Relaxed surfaces of Ti2Nb7S14 (Cmcm)

Miller indices refer to the conventional cell with roughly a = 23.4 Å, b = 5.8 Å, c = 12.4 Å. A slab's termination, or an adsorbate's site, needn't be the most stable one. Unless it was free, the lattice is the bulk crystal's, which may come from another functional.

A (001) slab (28 Nb, 56 S and 8 Ti atoms, net moment 7.3 μB), relaxed in r2SCAN:
92
Lattice="11.5661 0 0 2.8915 11.6851 0 0 0 27.2475" pbc="T T F"
Ti 5.799 3.328 7.597
Ti 2.869 8.374 7.59
S 9.631 0.008 8.968
S 0.962 1.656 8.994
S 6.748 1.661 9
S 3.847 3.334 8.985
S 9.64 3.341 8.983
S 6.759 5.015 8.994
S 12.538 5.018 8.983
S 3.854 6.685 8.983
S 9.656 6.661 8.997
S 6.746 8.344 8.983
S 12.511 8.351 8.996
S 3.856 10.025 8.992
S 9.635 10.022 9.003
S 6.744 11.674 8.965
Nb 11.569 3.343 10.525
Nb 8.672 8.336 10.534
Nb 11.509 0.013 10.552
Nb 2.9 1.626 10.554
Nb 8.712 1.662 10.558
Nb 5.778 3.346 10.596
Nb 2.878 5.018 10.565
Nb 8.705 5.001 10.564
Nb 5.787 6.698 10.566
Nb 11.571 6.654 10.566
Nb 2.887 8.345 10.594
Nb 5.817 10.023 10.554
Nb 11.574 10.06 10.564
Nb 8.618 11.67 10.557
S 9.634 0.008 12.123
S 6.754 1.65 12.136
S 0.958 1.665 12.125
S 3.833 3.324 12.139
S 9.651 3.334 12.139
S 6.764 5.018 12.142
S 12.529 4.997 12.14
S 9.64 6.684 12.14
S 6.751 8.354 12.14
S 12.51 8.355 12.144
S 3.862 10.039 12.136
S 9.628 10.017 12.131
S 6.738 11.678 12.12
S 3.863 6.67 12.15
Ti 5.779 3.309 13.619
Ti 11.572 3.295 13.625
Ti 2.886 8.39 13.622
Ti 8.678 8.376 13.629
S 7.72 0.007 15.127
S 10.595 1.646 15.111
S 4.83 1.668 15.116
S 1.948 3.33 15.103
S 7.706 3.331 15.108
S 4.818 5.001 15.108
S 10.595 5.015 15.097
S 1.929 6.688 15.108
S 7.694 6.667 15.105
S 4.807 8.351 15.108
S 10.624 8.361 15.108
S 7.704 10.035 15.111
S 13.5 10.02 15.122
S 4.824 11.677 15.125
Nb 5.839 0.015 16.691
Nb 2.884 1.625 16.684
Nb 8.641 1.662 16.693
Nb 5.785 3.349 16.714
Nb 11.57 3.34 16.653
Nb 2.887 5.031 16.681
Nb 8.671 4.987 16.681
Nb 5.753 6.684 16.684
Nb 11.58 6.667 16.683
Nb 2.888 8.342 16.722
Nb 8.68 8.339 16.652
Nb 5.746 10.023 16.689
Nb 11.557 10.059 16.694
Nb 2.948 11.672 16.695
S 4.823 1.663 18.245
S 7.71 10.024 18.248
S 7.714 0.011 18.282
S 10.602 1.66 18.256
S 1.947 3.334 18.251
S 7.712 3.342 18.264
S 4.802 5.025 18.251
S 10.604 5 18.264
S 1.919 6.667 18.264
S 7.699 6.67 18.253
S 4.818 8.344 18.264
S 10.611 8.352 18.262
S 13.496 10.029 18.253
S 4.826 11.677 18.279
Ti 11.589 3.311 19.657
Ti 8.658 8.357 19.651

A (001) slab (14 Nb, 28 S and 4 Ti atoms, net moment 5.7 μB), relaxed in r2SCAN with the first 23 atoms held:
46
Lattice="5.7831 0 0 2.8915 11.6851 0 0 0 25.71" pbc="T T F"
Nb 5.708 0 10.507
Nb 2.913 1.637 10.507
Nb 5.787 3.345 10.507
Nb 2.897 5.009 10.507
Nb 5.789 6.676 10.507
Nb 2.895 8.34 10.507
Nb 5.805 10.048 10.507
S 3.843 0 12.086
S 0.956 1.66 12.077
S 3.86 3.326 12.082
S 6.754 5.012 12.086
S 3.862 6.673 12.086
S 6.751 8.359 12.082
S 3.847 10.025 12.077
Ti 5.783 3.312 13.624
Ti 2.892 8.373 13.624
S 1.94 0 15.161
S 4.828 1.66 15.17
S 1.923 3.326 15.165
S 4.813 5.012 15.162
S 1.921 6.673 15.162
S 4.815 8.359 15.165
S 7.719 10.025 15.17
Ti 5.792 3.318 7.513
Ti 2.9 8.367 7.513
S 3.847 0 8.906
S 0.968 1.649 8.936
S 3.843 3.334 8.922
S 6.753 5.016 8.92
S 3.862 6.67 8.92
S 6.735 8.351 8.922
S 3.859 10.037 8.936
Nb 0.054 0 16.746
Nb 2.876 1.653 16.74
Nb 2.881 5.008 16.739
Nb 5.773 6.677 16.739
Nb 5.768 10.032 16.74
Nb 5.781 3.345 16.764
Nb 2.889 8.34 16.764
S 1.938 0 18.304
S 4.819 1.662 18.28
S 1.932 3.336 18.287
S 4.807 5.014 18.289
S 1.916 6.671 18.289
S 4.823 8.349 18.287
S 7.711 10.023 18.28
